Relaxed structures: La2Co3RuGe4

In La2Co3RuGe4, one Co atom in 9 (site 2 of 3) was replaced by Al or Rh. All runs used one cell of 30 atoms, in which the atoms and the lattice relaxed.

La2Co3RuGe4 (C222), spin-polarized, relaxed in r2SCAN:
{"group": "C222", "cell": {"a": 5.884, "b": 5.89, "c": 10.163}, "sites": [["Co", "2a", 0, 0, 0], ["Co", "2b", 0, 0.5, 0], ["Co", "2c", 0, 0.5, 0.5], ["Ge", "4k", 0.25, 0.25, 0.6167], ["Ge", "4k", 0.25, 0.25, 0.8936], ["La", "4k", 0.25, 0.25, 0.2428], ["Ru", "2d", 0, 0, 0.5]]}

La2Co3RuGe4 (C222), spin-polarized, relaxed in PBEsol:
{"group": "C222", "cell": {"a": 5.805, "b": 5.807, "c": 10.127}, "sites": [["Co", "2a", 0, 0, 0], ["Co", "2b", 0, 0.5, 0], ["Co", "2c", 0, 0.5, 0.5], ["Ge", "4k", 0.25, 0.25, 0.1098], ["Ge", "4k", 0.25, 0.25, 0.3803], ["La", "4k", 0.25, 0.25, 0.7554], ["Ru", "2d", 0, 0, 0.5]]}

Al substituting for Co (site 2 of 3) in La2Co3RuGe4 (C222), 1 in 9, spin-polarized, relaxed in r2SCAN:
{"group": "C222", "cell": {"a": 5.899, "b": 17.665, "c": 10.258}, "sites": [["Al", "2b", 0, 0.5, 0], ["Co", "2a", 0, 0, 0], ["Co", "2c", 0, 0.5, 0.5], ["Co", "4g", 0, 0.1668, 0], ["Co", "4g", 0, 0.3374, 0], ["Co", "4h", 0, 0.1674, 0.5], ["Ge", "4k", 0.25, 0.25, 0.1036], ["Ge", "4k", 0.25, 0.25, 0.383], ["Ge", "8l", 0.2355, 0.0868, 0.8814], ["Ge", "8l", 0.2497, 0.4163, 0.615], ["La", "4k", 0.25, 0.25, 0.7575], ["La", "8l", 0.2487, 0.0848, 0.2494], ["Ru", "2d", 0, 0, 0.5], ["Ru", "4h", 0, 0.3327, 0.5]]}

Al substituting for Co (site 2 of 3) in La2Co3RuGe4 (C222), 1 in 9, spin-polarized, relaxed in PBEsol:
{"group": "C222", "cell": {"a": 5.815, "b": 17.453, "c": 10.21}, "sites": [["Al", "2b", 0, 0.5, 0], ["Co", "2a", 0, 0, 0], ["Co", "2c", 0, 0.5, 0.5], ["Co", "4g", 0, 0.1672, 0], ["Co", "4g", 0, 0.3352, 0], ["Co", "4h", 0, 0.1674, 0.5], ["Ge", "4k", 0.25, 0.25, 0.108], ["Ge", "4k", 0.25, 0.25, 0.38], ["Ge", "8l", 0.2361, 0.0872, 0.8802], ["Ge", "8l", 0.2497, 0.0837, 0.6177], ["La", "4k", 0.25, 0.25, 0.7548], ["La", "8l", 0.2498, 0.4157, 0.2502], ["Ru", "2d", 0, 0, 0.5], ["Ru", "4h", 0, 0.3328, 0.5]]}

Rh substituting for Co (site 2 of 3) in La2Co3RuGe4 (C222), 1 in 9, spin-polarized, relaxed in r2SCAN:
{"group": "C222", "cell": {"a": 5.898, "b": 17.72, "c": 10.191}, "sites": [["Co", "2a", 0, 0, 0], ["Co", "2c", 0, 0.5, 0.5], ["Co", "4g", 0, 0.1688, 0], ["Co", "4g", 0, 0.3349, 0], ["Co", "4h", 0, 0.1667, 0.5], ["Ge", "4k", 0.25, 0.25, 0.107], ["Ge", "4k", 0.25, 0.25, 0.3837], ["Ge", "8l", 0.2395, 0.0865, 0.8898], ["Ge", "8l", 0.2495, 0.0834, 0.6159], ["La", "4k", 0.25, 0.25, 0.7549], ["La", "8l", 0.2492, 0.4161, 0.2447], ["Rh", "2b", 0, 0.5, 0], ["Ru", "2d", 0, 0, 0.5], ["Ru", "4h", 0, 0.3333, 0.5]]}

Rh substituting for Co (site 2 of 3) in La2Co3RuGe4 (C222), 1 in 9, spin-polarized, relaxed in PBEsol:
{"group": "C222", "cell": {"a": 5.809, "b": 17.45, "c": 10.182}, "sites": [["Co", "2a", 0, 0, 0], ["Co", "2c", 0, 0.5, 0.5], ["Co", "4g", 0, 0.1699, 0], ["Co", "4g", 0, 0.3342, 0], ["Co", "4h", 0, 0.1667, 0.5], ["Ge", "4k", 0.25, 0.25, 0.1116], ["Ge", "4k", 0.25, 0.25, 0.381], ["Ge", "8l", 0.2387, 0.0869, 0.8868], ["Ge", "8l", 0.2493, 0.0834, 0.6189], ["La", "4k", 0.25, 0.25, 0.7525], ["La", "8l", 0.2485, 0.4164, 0.2466], ["Rh", "2b", 0, 0.5, 0], ["Ru", "2d", 0, 0, 0.5], ["Ru", "4h", 0, 0.3334, 0.5]]}
